Relaxed structures: Fm-3m Ca(100) on I4/mmm Ca4As2O(001)

5 cells of Ca(100) on 4 of Ca4As2O(001), with [031] along [010]; the film is strained by +3.2% and +3.2% in the plane and −5.7% along its normal. The learned potential PET-MAD placed the film on the substrate, for up to three pairs of terminations. DFT then relaxed up to 6 Å on each side of the interface, with the rest of the substrate held and the rest of the film rigid, and the same atoms of each slab alone.

The interface (As24Ca73O12), relaxed in r2SCAN+rVV10:
109
Lattice="9.0607 0 0 0 9.0607 0 0 0 48" pbc="T T F"
Ca 0.002 0.004 7.153
Ca 4.532 0.004 7.153
Ca 0.002 4.535 7.153
Ca 4.532 4.535 7.153
As 2.263 2.263 7.559
As 6.793 2.263 7.559
As 2.263 6.793 7.559
As 6.793 6.793 7.559
O -0.001 4.529 9.624
O 4.53 4.529 9.624
O -0.001 9.06 9.624
O 4.53 9.06 9.624
Ca 2.263 0 9.671
Ca 6.793 0 9.671
Ca 4.527 2.265 9.673
Ca 9.058 2.265 9.673
Ca 2.263 4.531 9.671
Ca 6.793 4.531 9.671
Ca 4.527 6.795 9.673
Ca 9.058 6.795 9.673
As 2.265 2.265 11.771
As 6.795 2.265 11.771
As 2.265 6.795 11.771
As 6.795 6.795 11.771
Ca 0 0 12.301
Ca 4.53 0 12.301
Ca 0 4.53 12.301
Ca 4.53 4.53 12.301
Ca 2.265 2.265 14.716
Ca 6.795 2.265 14.716
Ca 2.265 6.795 14.716
Ca 6.795 6.795 14.716
As 0 0 15.245
As 4.53 0 15.245
As 0 4.53 15.245
As 4.53 4.53 15.245
Ca 2.265 0 17.348
Ca 6.795 0 17.348
Ca 0 2.265 17.348
O 2.265 2.265 17.348
Ca 4.53 2.265 17.348
O 6.795 2.265 17.348
Ca 2.265 4.53 17.348
Ca 6.795 4.53 17.348
Ca 0 6.795 17.348
O 2.265 6.795 17.348
Ca 4.53 6.795 17.348
O 6.795 6.795 17.348
As 0 0 19.45
As 4.53 0 19.45
As 0 4.53 19.45
As 4.53 4.53 19.45
Ca 2.265 2.265 19.98
Ca 6.795 2.265 19.98
Ca 2.265 6.795 19.98
Ca 6.795 6.795 19.98
Ca 0 0 22.395
Ca 4.53 0 22.395
Ca 0 4.53 22.395
Ca 4.53 4.53 22.395
As 2.265 2.265 22.924
As 6.795 2.265 22.924
As 2.265 6.795 22.924
As 6.795 6.795 22.924
Ca 2.271 0.003 25.035
O 4.531 0 25.044
Ca 0.005 2.267 25.017
Ca 4.534 2.26 25.035
O 0 4.53 25.023
Ca 2.263 4.535 25.016
Ca 6.798 4.525 25.017
Ca 4.527 6.801 25.034
Ca 9.056 6.793 25.017
Ca 6.79 9.057 25.035
O 0 0 25.073
O 4.53 4.53 25.073
As 2.28 2.3 27.142
As 6.831 2.25 27.143
As 2.23 6.81 27.142
As 6.781 6.76 27.143
Ca 0.001 -0.001 27.582
Ca 0.001 4.528 27.61
Ca 4.529 4.531 27.581
Ca 4.531 -0.001 27.697
Ca 7.418 2.08 30.114
Ca 2.449 2.883 30.114
Ca 6.616 6.168 30.114
Ca 1.643 6.973 30.113
Ca 4.531 9.054 31.411
Ca 0.001 4.524 32.755
Ca 1.579 0.879 33.05
Ca 3.647 6.1 33.049
Ca 5.418 2.943 33.053
Ca 7.483 8.169 33.051
Ca 8.156 1.805 35.621
Ca 2.72 3.617 35.621
Ca 6.344 5.429 35.621
Ca 0.908 7.241 35.621
Ca 4.532 9.053 35.621
Ca 1.815 0.894 38.238
Ca 5.439 2.706 38.238
Ca 0.003 4.518 38.238
Ca 3.627 6.33 38.238
Ca 7.251 8.142 38.238
Ca 8.16 1.796 40.814
Ca 2.724 3.608 40.814
Ca 6.348 5.42 40.814
Ca 0.912 7.232 40.814
Ca 4.536 9.044 40.814

The strained slab of Fm-3m Ca(100) alone (Ca25), relaxed in r2SCAN+rVV10:
25
Lattice="9.0607 0 0 0 9.0607 0 0 0 24" pbc="T T F"
Ca 8.169 1.792 6.84
Ca 2.722 3.611 6.832
Ca 6.348 5.406 6.836
Ca 0.903 7.225 6.826
Ca 4.544 9.051 6.839
Ca 1.817 0.894 9.389
Ca 5.436 2.705 9.393
Ca 9.059 4.52 9.386
Ca 3.623 6.335 9.382
Ca 7.252 8.136 9.387
Ca 8.157 1.804 11.981
Ca 2.721 3.616 11.981
Ca 6.345 5.428 11.981
Ca 0.909 7.24 11.981
Ca 4.533 9.052 11.981
Ca 1.815 0.892 14.598
Ca 5.44 2.705 14.598
Ca 0.003 4.517 14.598
Ca 3.628 6.329 14.598
Ca 7.252 8.141 14.598
Ca 8.161 1.794 17.174
Ca 2.724 3.607 17.174
Ca 6.349 5.419 17.174
Ca 0.912 7.231 17.174
Ca 4.537 9.043 17.174
